Relaxed point defects in Zn2GaO2N (Cmc21)

Each is one defect in a periodic cell, named by the atoms that it adds and removes. Nearby atoms may have rearranged, and its site needn't be the most stable one. Unless it was free, the lattice is the bulk crystal's, which may come from another functional.

One interstitial Na atom (Ga12N12NaO24Zn24, charge +1), loosely relaxed in r2SCAN:
73
Lattice="-9.6069 0 0 -4.8034 8.3851 0 0 0 -10.4584" pbc="T T T"
O -6.352 1.832 -9.879
O -3.283 1.826 -9.852
O -11.135 4.641 -9.885
O -8.042 4.634 -9.876
O -12.875 7.424 -9.885
O -6.345 7.414 -9.876
N -9.593 1.921 -9.76
N -4.804 4.718 -9.771
N -9.61 7.507 -9.759
Na -1.785 2.849 -8.799
Zn -6.364 1.861 -7.874
Zn -8.045 4.639 -7.854
Ga -4.791 4.715 -7.886
Zn -12.886 7.423 -7.877
Zn -6.363 7.438 -7.854
Ga -9.613 7.516 -7.88
Ga -9.46 1.86 -7.831
Zn -3.434 1.738 -7.676
Zn -11.098 4.849 -7.663
O -1.548 1.009 -7.309
O -3.228 3.741 -7.283
O -6.338 3.758 -7.271
O -8.078 6.558 -7.266
O -8.01 0.923 -7.213
N -9.618 3.656 -7.183
N -4.813 6.464 -7.165
O -11.173 6.658 -7.19
N -4.933 0.82 -7.073
Zn -1.551 0.952 -5.254
Ga -9.595 3.658 -5.277
Ga -4.805 6.459 -5.278
Ga -4.843 0.85 -5.191
Zn -8.036 0.935 -5.177
Zn -6.351 3.742 -5.242
Zn -3.25 3.744 -5.229
Zn -8.056 6.544 -5.236
Zn -11.164 6.572 -5.152
O -3.271 1.817 -4.67
O -11.141 4.625 -4.681
O -8.063 4.621 -4.67
O -6.345 7.424 -4.671
O -6.356 1.842 -4.605
N -9.607 1.911 -4.564
N -4.803 4.711 -4.563
O -12.884 7.41 -4.623
N -9.59 7.491 -4.497
Ga -9.604 1.924 -2.677
Ga -4.817 4.727 -2.682
Zn -6.357 1.844 -2.586
Zn -3.257 1.825 -2.644
Zn -11.144 4.641 -2.647
Zn -8.045 4.639 -2.648
Zn -12.865 7.424 -2.602
Zn -6.357 7.42 -2.649
Ga -9.597 7.506 -2.617
O -1.538 0.962 -2.059
O -3.258 3.757 -2.096
O -8.073 0.961 -2.043
N -9.598 3.671 -1.953
O -6.342 3.766 -2.036
O -11.149 6.548 -2.031
O -8.054 6.545 -2.024
N -4.799 0.877 -1.914
N -4.814 6.462 -1.93
Zn -1.517 0.885 -0.078
Ga -9.544 3.691 -0.081
Zn -3.324 3.801 -0.139
Ga -4.804 0.87 -0.032
Zn -8.052 0.953 -0.032
Zn -6.346 3.751 -0.019
Zn -11.159 6.547 -0.014
Zn -8.056 6.55 -0.007
Ga -4.809 6.459 -0.047

One interstitial Cu atom (CuGa12N12O24Zn24, charge +1), loosely relaxed in r2SCAN:
73
Lattice="-9.6069 0 0 -4.8034 8.3851 0 0 0 -10.4584" pbc="T T T"
O -6.388 1.838 -9.884
O -11.11 4.663 -9.902
O -8.02 4.663 -9.883
O -12.89 7.429 -9.881
O -6.35 7.405 -9.877
O -3.419 1.866 -9.843
N -9.566 1.952 -9.761
N -4.822 4.731 -9.76
N -9.624 7.505 -9.772
Cu -1.761 2.642 -9.33
Zn -6.351 1.848 -7.863
Zn -8.036 4.647 -7.856
Ga -4.792 4.716 -7.875
Zn -12.864 7.414 -7.855
Ga -9.622 7.509 -7.888
Ga -9.536 1.901 -7.806
Zn -11.144 4.675 -7.785
Zn -6.362 7.43 -7.843
Zn -3.32 1.802 -7.698
O -8.031 0.935 -7.252
O -6.336 3.757 -7.282
O -11.156 6.559 -7.253
O -8.072 6.561 -7.286
O -1.524 0.959 -7.245
N -9.583 3.677 -7.157
O -3.254 3.759 -7.242
N -4.809 6.465 -7.167
N -4.861 0.844 -7.12
Ga -9.59 3.675 -5.266
Zn -6.347 3.743 -5.262
Ga -4.8 6.46 -5.285
Zn -8.059 6.55 -5.263
Zn -8.034 0.938 -5.221
Ga -4.826 0.858 -5.239
Zn -1.546 0.953 -5.213
Zn -3.244 3.747 -5.206
Zn -11.159 6.549 -5.225
O -3.269 1.819 -4.65
O -11.137 4.625 -4.658
O -8.049 4.634 -4.675
O -6.346 7.416 -4.677
O -6.35 1.839 -4.637
N -9.589 1.92 -4.568
N -4.807 4.715 -4.564
O -12.873 7.412 -4.645
N -9.603 7.495 -4.535
Ga -9.584 1.94 -2.692
Zn -8.028 4.657 -2.669
Ga -4.821 4.735 -2.69
Zn -6.361 7.4 -2.678
Ga -9.612 7.515 -2.656
Zn -6.363 1.849 -2.625
Zn -3.274 1.829 -2.629
Zn -11.142 4.655 -2.641
Zn -12.87 7.426 -2.632
O -1.53 0.962 -2.104
O -3.259 3.767 -2.101
O -8.075 0.963 -2.041
N -9.58 3.686 -1.97
O -6.34 3.767 -2.042
O -11.157 6.56 -2.04
O -8.064 6.562 -2.044
N -4.821 0.876 -1.925
N -4.815 6.468 -1.928
Zn -1.393 0.774 -0.182
Zn -3.373 3.834 -0.159
Ga -9.498 3.738 -0.109
Zn -8.039 0.935 -0.036
Ga -4.861 0.856 -0.043
Zn -6.341 3.746 -0.025
Ga -4.807 6.453 -0.044
Zn -11.176 6.576 -0.03
Zn -8.071 6.572 -0.03

One interstitial Cu atom (CuGa12N12O24Zn24, charge +3), loosely relaxed in r2SCAN:
73
Lattice="-9.6069 0 0 -4.8034 8.3851 0 0 0 -10.4584" pbc="T T T"
Zn -8.108 0.975 -10.454
Zn -8.068 6.564 -10.45
O -6.41 1.836 -9.885
O -3.254 1.817 -9.881
O -8.027 4.644 -9.874
O -11.106 4.674 -9.88
O -6.352 7.406 -9.87
O -12.92 7.466 -9.876
N -4.796 4.709 -9.791
N -9.76 2.004 -9.721
N -9.629 7.517 -9.748
Cu -1.811 2.888 -8.959
Zn -6.352 1.856 -7.867
Zn -8.01 4.631 -7.86
Ga -4.773 4.691 -7.913
Zn -12.884 7.422 -7.855
Ga -9.615 7.509 -7.863
Ga -9.527 1.858 -7.771
Zn -6.355 7.372 -7.848
Zn -3.307 1.679 -7.609
Zn -11.054 4.827 -7.623
O -3.162 3.708 -7.363
O -6.312 3.749 -7.276
O -8.084 6.543 -7.256
O -8.02 0.937 -7.245
O -1.51 0.91 -7.24
N -9.574 3.657 -7.161
N -4.789 6.427 -7.168
O -11.17 6.645 -7.185
N -4.892 0.839 -7.095
Zn -6.348 3.737 -5.254
Ga -4.792 6.446 -5.284
Zn -8.033 0.928 -5.207
Ga -4.835 0.852 -5.207
Zn -1.539 0.913 -5.187
Ga -9.58 3.662 -5.245
Zn -3.217 3.726 -5.236
Zn -8.058 6.541 -5.234
Zn -11.174 6.587 -5.145
O -3.262 1.816 -4.675
O -11.134 4.628 -4.689
O -8.045 4.626 -4.673
O -6.342 7.385 -4.661
O -6.361 1.83 -4.62
N -9.596 1.905 -4.561
N -4.781 4.686 -4.59
O -12.891 7.418 -4.617
N -9.591 7.497 -4.491
Ga -9.609 1.932 -2.678
Zn -11.139 4.671 -2.656
Zn -8.025 4.658 -2.652
Ga -4.806 4.72 -2.703
Zn -3.265 1.827 -2.646
Zn -6.38 1.852 -2.61
Zn -12.879 7.447 -2.597
Zn -6.366 7.402 -2.648
Ga -9.604 7.507 -2.609
O -1.545 0.953 -2.088
O -6.332 3.765 -2.057
O -3.24 3.759 -2.13
O -8.094 0.985 -1.984
N -9.59 3.691 -1.977
O -11.163 6.57 -2.011
O -8.066 6.556 -2.004
N -4.819 0.896 -1.913
N -4.815 6.454 -1.94
Zn -3.346 3.819 -0.202
Zn -1.564 0.837 -0.127
Ga -9.525 3.764 -0.119
Ga -4.826 6.453 -0.053
Ga -4.845 0.874 -0.029
Zn -6.342 3.758 -0.045
Zn -11.205 6.605 -0.003

One interstitial Cu atom (CuGa12N12O24Zn24, charge +2, atomic moments summing to 0.9 μB), relaxed in r2SCAN:
73
Lattice="-9.6069 0 0 -4.8034 8.3851 0 0 0 -10.4584" pbc="T T T"
Zn -8.106 0.976 -10.454
O -6.406 1.845 -9.877
O -3.254 1.82 -9.878
O -8.031 4.643 -9.872
O -11.115 4.667 -9.885
O -6.354 7.407 -9.865
O -12.918 7.466 -9.871
N -4.795 4.713 -9.786
N -9.757 2.004 -9.723
N -9.628 7.519 -9.749
Cu -1.816 2.881 -8.964
Zn -6.348 1.858 -7.861
Zn -8.01 4.632 -7.855
Ga -4.767 4.693 -7.906
Zn -12.882 7.421 -7.853
Ga -9.608 7.515 -7.867
Ga -9.521 1.863 -7.773
Zn -6.348 7.37 -7.844
Zn -3.309 1.669 -7.601
Zn -11.057 4.825 -7.633
O -3.162 3.7 -7.37
O -6.311 3.753 -7.28
O -8.078 6.543 -7.264
O -8.019 0.936 -7.248
O -1.506 0.917 -7.243
N -9.578 3.658 -7.162
N -4.785 6.426 -7.161
O -11.165 6.644 -7.195
N -4.896 0.836 -7.087
Zn -6.342 3.734 -5.252
Ga -4.793 6.444 -5.275
Ga -4.84 0.849 -5.198
Zn -8.033 0.932 -5.201
Zn -1.536 0.913 -5.186
Ga -9.579 3.661 -5.247
Zn -3.224 3.724 -5.233
Zn -8.061 6.542 -5.233
Zn -11.168 6.581 -5.152
O -3.259 1.81 -4.678
O -11.135 4.625 -4.696
O -8.045 4.62 -4.675
O -6.341 7.389 -4.66
O -6.358 1.833 -4.614
N -9.595 1.909 -4.561
N -4.779 4.688 -4.585
O -12.886 7.417 -4.622
N -9.592 7.494 -4.492
Zn -3.271 1.823 -2.65
Ga -9.609 1.933 -2.679
Zn -11.142 4.67 -2.663
Zn -8.029 4.657 -2.659
Ga -4.814 4.729 -2.704
Zn -6.378 1.849 -2.6
Zn -12.881 7.445 -2.603
Zn -6.366 7.4 -2.646
Ga -9.605 7.516 -2.611
O -1.545 0.959 -2.085
O -6.338 3.771 -2.051
O -3.245 3.76 -2.131
O -8.099 0.984 -1.985
N -9.595 3.689 -1.975
O -11.165 6.566 -2.017
O -8.068 6.553 -2.01
N -4.817 0.894 -1.905
N -4.814 6.457 -1.933
Zn -3.351 3.819 -0.206
Zn -1.564 0.834 -0.13
Ga -9.526 3.761 -0.12
Ga -4.824 6.458 -0.052
Ga -4.847 0.874 -0.027
Zn -6.341 3.762 -0.043
Zn -11.199 6.606 -0.011
Zn -8.074 6.565 0

One interstitial S atom (Ga12N12O24SZn24, charge -2), loosely relaxed in r2SCAN:
73
Lattice="-9.6069 0 0 -4.8034 8.3851 0 0 0 -10.4584" pbc="T T T"
Zn -1.519 0.952 -10.419
Zn -6.42 3.719 -10.409
Ga -4.813 6.424 -10.444
Zn -8.09 6.525 -10.439
O -3.305 1.667 -10.023
O -6.322 1.798 -9.88
O -8.151 4.602 -9.881
O -12.87 7.37 -9.851
O -6.368 7.384 -9.87
N -9.477 1.831 -9.834
N -9.661 7.47 -9.764
N -4.854 4.673 -9.743
S -11.42 3.631 -8.871
Zn -6.336 1.847 -7.857
Ga -9.641 2.026 -7.922
Zn -3.173 1.974 -7.891
Zn -8.081 4.639 -7.867
Zn -6.339 7.444 -7.858
Ga -9.604 7.555 -7.88
Ga -4.768 4.69 -7.838
Zn -12.845 7.44 -7.839
O -8.047 0.978 -7.306
O -6.366 3.769 -7.284
O -8.06 6.569 -7.297
N -4.723 0.938 -7.213
O -1.491 0.928 -7.239
N -4.8 6.47 -7.167
Zn -11.12 4.733 -7.065
O -11.127 6.695 -7.1
N -9.407 3.645 -6.907
O -3.51 3.757 -6.828
Zn -8.023 0.948 -5.317
Ga -4.72 0.912 -5.331
Zn -1.508 0.953 -5.261
Zn -6.327 3.758 -5.286
Zn -7.996 6.516 -5.28
Ga -4.804 6.453 -5.287
Ga -9.472 3.604 -5.064
Zn -11.118 6.627 -5.045
Zn -3.288 3.741 -4.907
O -6.3 1.828 -4.702
O -12.886 7.425 -4.675
O -3.2 1.784 -4.59
O -11.083 4.634 -4.637
O -7.976 4.662 -4.551
O -6.324 7.422 -4.64
N -9.482 7.556 -4.608
N -9.554 1.818 -4.493
N -4.882 4.77 -4.468
Zn -6.343 1.834 -2.672
Zn -12.903 7.394 -2.653
Ga -9.541 7.556 -2.733
Ga -9.541 1.815 -2.622
Zn -3.207 1.762 -2.565
Zn -8.009 4.635 -2.553
Ga -4.853 4.716 -2.605
Zn -6.341 7.401 -2.621
Zn -11.105 4.632 -2.529
O -11.131 6.7 -2.324
O -3.339 3.675 -2.203
O -7.986 0.886 -2.047
N -4.817 0.867 -1.964
O -1.498 0.907 -2.012
N -9.485 3.551 -2.012
O -6.336 3.716 -1.973
O -8.057 6.561 -2.015
N -4.808 6.452 -1.871
O -11.225 4.849 -0.59
Zn -11.177 6.639 -0.156
Ga -4.831 0.809 -0.085
Ga -9.736 3.647 -0.095
Zn -3.296 3.764 -0.117
Zn -7.982 0.882 -0.034

One interstitial S atom (Ga12N12O24SZn24), loosely relaxed in r2SCAN:
73
Lattice="-9.6069 0 0 -4.8034 8.3851 0 0 0 -10.4584" pbc="T T T"
Zn -8.017 0.961 -10.451
O -6.263 1.903 -10.079
O -12.862 7.351 -10.098
O -3.224 1.857 -9.926
O -11.152 4.624 -9.912
O -8.072 4.657 -9.886
O -6.35 7.441 -9.878
N -9.597 1.944 -9.799
N -9.591 7.539 -9.784
N -4.795 4.723 -9.749
Zn -6.024 2.081 -8.095
Zn -12.828 7.081 -8.116
Zn -3.204 1.884 -7.907
Ga -9.742 2.025 -7.91
Zn -11.159 4.624 -7.898
Zn -8.072 4.667 -7.86
Ga -4.806 4.758 -7.859
Zn -6.344 7.452 -7.852
Ga -9.602 7.562 -7.897
S -7.857 0.888 -7.633
O -1.562 0.985 -7.272
O -6.343 3.83 -7.266
O -3.261 3.786 -7.292
O -11.096 6.495 -7.346
O -8.057 6.584 -7.296
N -4.722 0.94 -7.204
N -9.623 3.719 -7.152
N -4.789 6.496 -7.149
O -7.255 0.322 -6.272
Ga -4.896 0.933 -5.317
Ga -9.64 3.708 -5.267
Zn -3.268 3.773 -5.259
Zn -11.271 6.65 -5.307
Zn -8.106 6.589 -5.279
Zn -1.582 0.98 -5.248
Zn -6.393 3.774 -5.233
Ga -4.802 6.495 -5.249
Zn -8.057 0.956 -4.676
O -3.288 1.857 -4.697
O -11.179 4.677 -4.692
O -8.1 4.668 -4.675
O -6.379 7.445 -4.698
N -4.829 4.727 -4.584
N -9.664 7.551 -4.616
N -9.672 1.97 -4.508
O -6.289 1.952 -4.485
O -12.943 7.317 -4.397
Zn -3.272 1.876 -2.698
Zn -11.19 4.673 -2.686
Zn -8.085 4.67 -2.66
Ga -4.837 4.737 -2.709
Ga -9.629 7.538 -2.735
Zn -6.403 7.458 -2.683
Ga -9.668 1.976 -2.612
Zn -6.328 1.893 -2.497
Zn -12.896 7.394 -2.434
O -3.29 3.79 -2.071
O -11.128 6.566 -2.052
O -8.099 6.58 -2.072
N -4.768 0.871 -1.972
O -8.098 1.003 -2.039
O -1.577 0.981 -2.049
O -6.382 3.823 -2.046
N -9.639 3.729 -1.941
N -4.916 6.454 -1.943
Ga -4.733 0.866 -0.108
Ga -9.598 3.695 -0.067
Zn -6.358 3.837 -0.057
Zn -3.262 3.773 -0.053
Ga -4.869 6.435 -0.085
Zn -11.079 6.529 -0.062
Zn -1.528 0.956 -0.045
Zn -8.058 6.571 -0.046

One interstitial S atom (Ga12N12O24SZn24, charge +2), loosely relaxed in r2SCAN:
73
Lattice="-9.6069 0 0 -4.8034 8.3851 0 0 0 -10.4584" pbc="T T T"
Zn -8.1 6.496 -10.432
O -3.011 1.019 -9.916
O -6.327 1.823 -9.884
O -8.047 4.537 -9.869
O -12.943 7.468 -9.869
N -4.719 4.61 -9.759
O -11.057 4.825 -9.835
O -6.312 7.198 -9.848
N -9.652 7.476 -9.767
N -10.201 2.031 -9.689
S -2.26 2.369 -9.508
Ga -4.767 4.723 -7.858
Ga -9.6 7.563 -7.888
Ga -9.656 1.924 -7.752
Zn -6.323 1.884 -7.836
Zn -8.045 4.646 -7.839
Zn -11.152 4.749 -7.79
Zn -6.38 7.423 -7.831
Zn -12.866 7.453 -7.826
O -8.064 1.014 -7.358
Zn -3.176 1.936 -7.34
O -6.331 3.786 -7.284
O -8.089 6.563 -7.287
N -9.619 3.703 -7.172
N -4.807 6.483 -7.192
O -11.149 6.649 -7.242
N -4.789 0.918 -7.141
O -1.492 0.897 -7.113
O -3.231 3.896 -7.113
Zn -8.042 0.979 -5.282
Ga -9.592 3.714 -5.283
Zn -6.36 3.78 -5.264
Ga -4.807 6.473 -5.317
Zn -8.074 6.559 -5.271
Ga -4.821 0.884 -5.243
Zn -11.154 6.601 -5.237
Zn -1.516 0.935 -5.101
Zn -3.232 3.833 -5.112
O -6.356 1.861 -4.672
O -3.259 1.86 -4.66
O -6.356 7.396 -4.67
O -12.889 7.458 -4.684
N -9.562 1.967 -4.57
O -11.107 4.687 -4.649
O -8.061 4.656 -4.648
N -4.837 4.754 -4.551
N -9.594 7.532 -4.532
Zn -6.35 1.895 -2.676
Ga -9.583 1.986 -2.706
Zn -11.109 4.72 -2.667
Ga -4.842 4.759 -2.691
Zn -6.388 7.329 -2.708
Zn -12.894 7.443 -2.693
Ga -9.601 7.548 -2.661
Zn -3.246 1.87 -2.631
Zn -8.062 4.659 -2.638
O -1.503 0.943 -2.194
O -3.242 3.825 -2.155
O -11.174 6.623 -2.054
O -8.081 1 -2.026
O -6.351 3.788 -2.035
O -8.088 6.568 -2.004
N -4.813 0.93 -1.947
N -9.618 3.695 -1.918
N -4.805 6.49 -1.907
Zn -1.231 0.414 -0.387
Zn -3.145 4.051 -0.241
Zn -7.816 0.823 -0.132
Ga -4.844 0.775 -0.092
Ga -9.633 3.786 -0.062
Zn -11.199 6.636 -0.052
Zn -6.313 3.75 -0.032
Ga -4.771 6.34 -0.027

One interstitial S atom (Ga12N12O24SZn24, charge +4), loosely relaxed in r2SCAN:
73
Lattice="-9.6069 0 0 -4.8034 8.3851 0 0 0 -10.4584" pbc="T T T"
Zn -8.073 1.003 -10.4
Zn -6.233 3.743 -10.448
N -9.695 2.167 -10.086
O -7.979 4.662 -10.086
O -6.386 1.843 -9.859
O -3.288 1.779 -9.922
O -10.895 4.323 -9.939
O -6.326 7.48 -9.864
O -12.913 7.499 -9.846
N -4.728 4.739 -9.726
N -9.626 7.483 -9.742
S -10.563 3.006 -9.032
Zn -8.011 4.639 -8.028
Zn -3.236 1.828 -7.867
Ga -9.606 7.521 -7.863
Zn -6.318 1.852 -7.841
N -9.706 3.562 -7.752
Ga -4.787 4.727 -7.845
Zn -12.883 7.447 -7.821
Zn -6.354 7.409 -7.84
O -6.381 3.776 -7.313
O -8.087 6.488 -7.332
O -1.564 0.909 -7.15
O -7.996 0.961 -7.173
O -3.287 3.729 -7.183
O -11.158 6.629 -7.183
N -4.778 0.882 -7.142
Zn -11.237 4.738 -7.103
N -4.801 6.472 -7.129
Ga -9.583 1.819 -6.853
Ga -4.796 0.874 -5.261
Zn -6.307 3.745 -5.313
Ga -4.815 6.452 -5.253
Zn -8.069 6.579 -5.335
Zn -3.371 3.684 -5.167
Zn -11.175 6.688 -5.151
Zn -1.743 0.838 -5.105
Zn -7.845 0.861 -5.107
N -9.597 1.901 -4.824
O -11.179 4.658 -4.843
O -7.999 4.671 -4.764
O -3.296 1.833 -4.569
O -6.297 1.875 -4.602
Ga -9.577 3.782 -4.558
O -12.906 7.41 -4.553
O -6.366 7.369 -4.619
N -4.833 4.727 -4.501
N -9.57 7.518 -4.518
Ga -9.617 1.771 -2.796
Zn -7.785 4.787 -2.754
Zn -3.338 1.824 -2.577
Zn -6.348 1.851 -2.584
Zn -11.315 4.715 -2.639
Ga -4.803 4.73 -2.63
Zn -6.357 7.369 -2.624
Ga -9.6 7.519 -2.64
N -9.575 3.698 -2.463
Zn -12.889 7.423 -2.548
O -1.554 0.954 -2.167
O -8.113 0.996 -2.02
O -3.259 3.745 -2.024
O -6.326 3.75 -2.003
O -11.155 6.538 -1.994
O -8.077 6.558 -2.017
N -4.853 0.849 -1.885
N -4.818 6.457 -1.876
Ga -9.285 3.832 -0.617
Zn -1.646 0.883 -0.173
Ga -4.855 0.848 -0.012
Zn -3.348 3.674 -0.045
Ga -4.813 6.472 0
Zn -8.035 6.632 0
Zn -11.219 6.754 -0.021

One interstitial S atom (Ga12N12O24SZn24, charge -1, atomic moments summing to 0.8 μB), loosely relaxed in r2SCAN:
73
Lattice="-9.6069 0 0 -4.8034 8.3851 0 0 0 -10.4584" pbc="T T T"
Ga -4.814 6.42 -10.456
Zn -1.519 0.948 -10.425
Zn -6.41 3.711 -10.423
Zn -8.073 6.524 -10.441
O -3.294 1.72 -9.97
O -6.323 1.794 -9.874
O -8.12 4.602 -9.879
O -12.87 7.366 -9.857
O -6.36 7.394 -9.871
N -9.493 1.834 -9.809
N -9.644 7.463 -9.754
N -4.858 4.672 -9.743
S -11.361 3.906 -8.994
Zn -6.324 1.849 -7.851
Ga -9.59 1.992 -7.906
Zn -3.174 1.996 -7.909
Zn -8.093 4.638 -7.859
Zn -6.345 7.459 -7.858
Ga -9.597 7.555 -7.868
Ga -4.779 4.704 -7.842
Zn -12.842 7.438 -7.843
O -8.036 0.978 -7.285
O -1.509 0.983 -7.28
O -6.366 3.772 -7.278
O -8.056 6.564 -7.289
N -4.715 0.941 -7.208
N -4.802 6.48 -7.166
O -11.13 6.722 -7.079
Zn -11.146 4.769 -7.031
N -9.477 3.64 -6.943
O -3.431 3.76 -6.907
Zn -8.011 0.936 -5.286
Ga -4.73 0.893 -5.326
Zn -1.512 0.947 -5.278
Zn -6.334 3.74 -5.279
Zn -8.004 6.514 -5.272
Ga -4.804 6.458 -5.283
Ga -9.491 3.595 -5.081
Zn -3.295 3.719 -4.952
Zn -11.125 6.633 -5.033
O -6.298 1.818 -4.681
O -3.203 1.779 -4.609
O -11.095 4.625 -4.641
O -7.993 4.643 -4.576
O -12.888 7.417 -4.648
O -6.328 7.424 -4.647
N -9.49 7.547 -4.576
N -9.561 1.815 -4.501
N -4.871 4.755 -4.495
Ga -9.54 7.538 -2.7
Zn -3.217 1.746 -2.599
Ga -9.553 1.818 -2.629
Zn -6.336 1.82 -2.65
Zn -8.004 4.631 -2.572
Ga -4.856 4.715 -2.629
Zn -12.893 7.394 -2.632
Zn -6.341 7.405 -2.625
Zn -11.128 4.61 -2.538
O -11.124 6.646 -2.259
O -3.341 3.668 -2.205
O -8 0.894 -2.037
O -1.507 0.914 -2.005
N -9.501 3.568 -2.011
O -6.336 3.713 -1.986
O -8.048 6.547 -2.012
N -4.807 0.856 -1.933
N -4.809 6.444 -1.883
O -11.262 4.801 -0.543
Zn -3.394 3.689 -0.162
Ga -4.818 0.81 -0.054
Ga -9.641 3.618 -0.103
Zn -11.172 6.634 -0.128
Zn -7.989 0.878 -0.023

One interstitial S atom (Ga12N12O24SZn24, charge +1, atomic moments summing to 0.8 μB), loosely relaxed in r2SCAN:
73
Lattice="-9.6069 0 0 -4.8034 8.3851 0 0 0 -10.4584" pbc="T T T"
O -6.276 1.906 -10.081
O -12.858 7.391 -10.026
O -3.231 1.864 -9.92
O -11.149 4.642 -9.894
O -8.07 4.656 -9.884
O -6.349 7.445 -9.872
N -9.606 1.948 -9.819
N -9.589 7.545 -9.78
N -4.789 4.735 -9.749
Zn -5.99 2.075 -8.128
Zn -12.813 7.029 -8.088
Ga -9.855 2.038 -7.955
Zn -3.236 1.886 -7.907
Zn -11.158 4.64 -7.889
Zn -8.069 4.664 -7.869
Ga -4.811 4.75 -7.862
Zn -6.354 7.439 -7.855
Ga -9.582 7.555 -7.897
S -7.916 0.931 -7.659
O -1.603 0.97 -7.264
O -6.347 3.804 -7.277
O -3.253 3.79 -7.288
O -11.093 6.512 -7.315
O -8.057 6.568 -7.288
N -4.748 0.929 -7.195
N -9.616 3.698 -7.155
N -4.788 6.5 -7.145
O -7.33 0.41 -6.329
Ga -4.856 0.925 -5.303
Ga -9.631 3.691 -5.26
Zn -3.263 3.772 -5.253
Zn -11.228 6.607 -5.264
Zn -8.089 6.572 -5.268
Zn -1.586 0.967 -5.232
Zn -6.386 3.762 -5.234
Ga -4.806 6.486 -5.243
O -3.283 1.861 -4.692
O -11.167 4.661 -4.691
O -8.092 4.65 -4.683
O -6.369 7.437 -4.685
Zn -8.066 0.939 -4.629
N -4.827 4.719 -4.581
N -9.644 7.545 -4.609
O -6.305 1.915 -4.523
N -9.675 1.957 -4.509
O -12.915 7.32 -4.444
Zn -3.266 1.883 -2.688
Zn -11.188 4.672 -2.676
Zn -8.08 4.672 -2.663
Ga -4.828 4.742 -2.7
Ga -9.615 7.537 -2.726
Zn -6.394 7.455 -2.666
Ga -9.679 1.981 -2.612
Zn -6.321 1.902 -2.514
Zn -12.878 7.386 -2.466
O -8.094 0.999 -2.069
O -6.375 3.823 -2.052
O -3.283 3.794 -2.066
O -8.089 6.577 -2.066
N -4.77 0.878 -1.977
O -1.579 0.981 -2.049
O -11.124 6.569 -2.047
N -9.634 3.732 -1.945
N -4.888 6.465 -1.934
Ga -4.735 0.87 -0.113
Zn -1.546 0.953 -0.054
Ga -9.601 3.713 -0.073
Zn -3.255 3.78 -0.052
Zn -6.352 3.85 -0.064
Zn -11.079 6.544 -0.061
Ga -4.86 6.453 -0.073
Zn -8.025 0.984 -0.044
Zn -8.056 6.571 -0.045

One interstitial S atom (Ga12N12O24SZn24, charge +3, atomic moments summing to 0.8 μB), loosely relaxed in r2SCAN:
73
Lattice="-9.6069 0 0 -4.8034 8.3851 0 0 0 -10.4584" pbc="T T T"
Zn -8.079 6.512 -10.443
O -3.015 1.169 -10.022
O -6.352 1.832 -9.88
O -8.042 4.559 -9.866
O -11.071 4.82 -9.859
O -12.931 7.462 -9.866
O -6.309 7.242 -9.834
N -9.62 7.499 -9.754
N -10.237 2.055 -9.697
N -4.732 4.613 -9.747
S -2.209 2.38 -9.474
Ga -9.6 7.556 -7.868
Zn -6.335 1.885 -7.832
Zn -8.037 4.653 -7.835
Ga -4.775 4.715 -7.845
Zn -11.151 4.753 -7.782
Zn -12.866 7.444 -7.826
Zn -6.377 7.408 -7.81
Ga -9.639 1.924 -7.701
O -8.069 1.001 -7.356
Zn -3.212 1.916 -7.267
O -6.335 3.782 -7.279
O -8.087 6.563 -7.283
O -1.518 0.913 -7.152
N -9.619 3.71 -7.183
N -4.801 6.474 -7.184
O -11.15 6.637 -7.247
N -4.815 0.908 -7.131
O -3.225 3.862 -7.137
Zn -8.033 0.965 -5.266
Ga -9.589 3.718 -5.285
Zn -6.36 3.775 -5.257
Ga -4.8 6.465 -5.307
Zn -8.074 6.553 -5.266
Ga -4.836 0.873 -5.227
Zn -11.158 6.594 -5.234
Zn -1.518 0.922 -5.102
Zn -3.226 3.829 -5.112
O -6.359 1.858 -4.662
O -3.259 1.852 -4.676
O -11.109 4.679 -4.654
O -8.06 4.651 -4.651
O -12.885 7.449 -4.678
O -6.352 7.39 -4.677
N -9.566 1.961 -4.596
N -4.828 4.742 -4.547
N -9.596 7.519 -4.53
Zn -6.354 1.892 -2.672
Ga -9.578 1.979 -2.731
Zn -11.106 4.715 -2.675
Ga -4.836 4.744 -2.686
Zn -6.382 7.313 -2.718
Zn -12.892 7.43 -2.69
Ga -9.598 7.53 -2.661
Zn -3.252 1.858 -2.646
Zn -8.052 4.655 -2.646
O -1.5 0.941 -2.212
O -3.232 3.801 -2.122
O -8.088 0.992 -2.03
O -6.349 3.781 -2.033
O -11.17 6.612 -2.039
O -8.081 6.56 -2.001
N -4.815 0.917 -1.949
N -9.612 3.683 -1.93
N -4.804 6.478 -1.899
Zn -1.221 0.405 -0.426
Zn -3.158 4.126 -0.237
Zn -7.812 0.807 -0.147
Ga -4.893 0.788 -0.1
Ga -9.606 3.827 -0.086
Zn -6.318 3.754 -0.039
Ga -4.779 6.353 -0.018
Zn -11.177 6.655 -0.045
